Relaxed surfaces of YPd5Ga2 (I4/mmm)

Miller indices refer to the conventional cell with roughly a = 4.2 Å, c = 15.1 Å. A slab's termination, or an adsorbate's site, needn't be the most stable one. Unless it was free, the lattice is the bulk crystal's, which may come from another functional.

A (100) slab (8 Ga, 20 Pd and 4 Y atoms), relaxed in RPBE:
32
Lattice="4.2008 0 0 0 15.1855 0 0 0 21.6012" pbc="T T F"
Ga 0 3.823 7.374
Ga 0 11.363 7.374
Y 0 0 7.679
Pd 2.1 5.272 7.706
Pd 2.1 9.914 7.706
Pd 2.1 2.259 7.765
Pd 0 7.593 7.796
Pd 2.1 12.926 7.765
Pd 2.1 0 9.622
Pd 0 2.106 9.743
Y 2.1 7.593 9.694
Pd 0 13.079 9.743
Ga 2.1 3.79 9.791
Pd 0 5.404 9.751
Pd 0 9.781 9.751
Ga 2.1 11.395 9.791
Ga 0 3.803 11.81
Ga 0 11.383 11.81
Y 0 0 11.907
Pd 2.1 2.188 11.85
Pd 2.1 5.487 11.858
Pd 2.1 9.699 11.858
Pd 2.1 12.997 11.85
Pd 0 7.593 11.979
Pd 2.1 0 13.805
Pd 0 5.334 13.836
Pd 0 9.852 13.836
Pd 0 2.321 13.895
Y 2.1 7.593 13.922
Pd 0 12.864 13.895
Ga 2.1 3.77 14.227
Ga 2.1 11.416 14.227

A (100) slab with CO added as an adsorbate (1 C, 16 Ga, 1 O, 40 Pd and 8 Y atoms), relaxed in RPBE with the first 32 atoms held:
66
Lattice="8.4016 0 0 0 15.1855 0 0 0 21.6012" pbc="T T F"
Ga 0 3.823 6.124
Ga 4.201 3.823 6.124
Ga 0 11.363 6.124
Ga 4.201 11.363 6.124
Y 0 0 6.429
Y 4.201 0 6.429
Pd 2.1 2.259 6.515
Pd 6.301 2.259 6.515
Pd 2.1 5.272 6.456
Pd 6.301 5.272 6.456
Pd 0 7.593 6.546
Pd 4.201 7.593 6.546
Pd 2.1 9.914 6.456
Pd 6.301 9.914 6.456
Pd 2.1 12.926 6.515
Pd 6.301 12.926 6.515
Pd 2.1 0 8.372
Pd 6.301 0 8.372
Y 2.1 7.593 8.444
Y 6.301 7.593 8.444
Pd 0 2.106 8.493
Pd 4.201 2.106 8.493
Ga 2.1 3.79 8.541
Ga 6.301 3.79 8.541
Pd 0 5.404 8.501
Pd 4.201 5.404 8.501
Pd 0 9.781 8.501
Pd 4.201 9.781 8.501
Ga 2.1 11.395 8.541
Ga 6.301 11.395 8.541
Pd 0 13.079 8.493
Pd 4.201 13.079 8.493
Y 8.37 0.016 10.625
Pd 2.092 2.147 10.608
Pd 6.284 2.187 10.594
Ga 4.188 3.804 10.565
Ga 8.399 3.807 10.563
Pd 2.094 5.482 10.611
Pd 6.299 5.488 10.607
Pd 2.112 9.684 10.606
Pd 6.308 9.694 10.605
Ga 0.009 11.38 10.562
Ga 4.216 11.372 10.562
Pd 2.114 12.994 10.567
Pd 6.333 12.989 10.627
Y 4.211 15.173 10.65
Pd 0.001 7.601 10.735
Pd 4.2 7.583 10.729
Pd 6.277 0.023 12.553
Pd 4.165 2.278 12.631
Pd 8.365 2.338 12.64
Pd 4.187 5.32 12.591
Pd 8.393 5.335 12.59
Pd 4.26 9.83 12.585
Pd 8.398 9.877 12.583
Pd 4.215 12.83 12.636
Pd 1.913 0.092 12.728
Y 2.103 7.585 12.678
Y 6.304 7.572 12.678
Pd 0.087 12.955 12.744
Ga 2.085 3.746 12.973
Ga 6.264 3.753 12.969
Ga 2.139 11.286 12.953
Ga 6.35 11.45 12.992
C 0.937 14.154 14.169
O 0.993 14.289 15.335

A (100) slab with CO added as an adsorbate (1 C, 16 Ga, 1 O, 40 Pd and 8 Y atoms), relaxed in RPBE with the first 32 atoms held:
66
Lattice="8.4016 0 0 0 15.1855 0 0 0 21.6012" pbc="T T F"
Ga 0 3.823 6.124
Ga 4.201 3.823 6.124
Ga 0 11.363 6.124
Ga 4.201 11.363 6.124
Y 0 0 6.429
Y 4.201 0 6.429
Pd 2.1 2.259 6.515
Pd 6.301 2.259 6.515
Pd 2.1 5.272 6.456
Pd 6.301 5.272 6.456
Pd 0 7.593 6.546
Pd 4.201 7.593 6.546
Pd 2.1 9.914 6.456
Pd 6.301 9.914 6.456
Pd 2.1 12.926 6.515
Pd 6.301 12.926 6.515
Pd 2.1 0 8.372
Pd 6.301 0 8.372
Y 2.1 7.593 8.444
Y 6.301 7.593 8.444
Pd 0 2.106 8.493
Pd 4.201 2.106 8.493
Ga 2.1 3.79 8.541
Ga 6.301 3.79 8.541
Pd 0 5.404 8.501
Pd 4.201 5.404 8.501
Pd 0 9.781 8.501
Pd 4.201 9.781 8.501
Ga 2.1 11.395 8.541
Ga 6.301 11.395 8.541
Pd 0 13.079 8.493
Pd 4.201 13.079 8.493
Pd 2.092 2.166 10.559
Pd 6.31 2.166 10.559
Ga 4.201 3.798 10.551
Ga 0 3.884 10.638
Pd 2.104 9.7 10.601
Pd 6.297 9.7 10.6
Ga 0 11.385 10.561
Ga 4.201 11.382 10.564
Pd 2.101 12.986 10.605
Pd 6.3 12.986 10.605
Y 0 15.169 10.637
Y 4.201 15.171 10.637
Pd 2.067 5.489 10.664
Pd 6.335 5.489 10.664
Pd 0 7.605 10.713
Pd 4.201 7.583 10.729
Pd 2.099 15.179 12.539
Pd 6.303 15.179 12.539
Pd 4.2 2.237 12.604
Pd 0 2.278 12.604
Pd 4.201 5.308 12.578
Pd 0 9.869 12.579
Pd 4.201 9.86 12.59
Pd 0 12.874 12.645
Pd 4.201 12.867 12.647
Y 2.108 7.654 12.682
Y 6.294 7.655 12.682
Pd 0 5.421 12.826
Ga 2.128 3.684 12.872
Ga 6.274 3.683 12.873
Ga 2.098 11.422 12.991
Ga 6.303 11.422 12.99
C 0 6 14.667
O 0 6.07 15.831
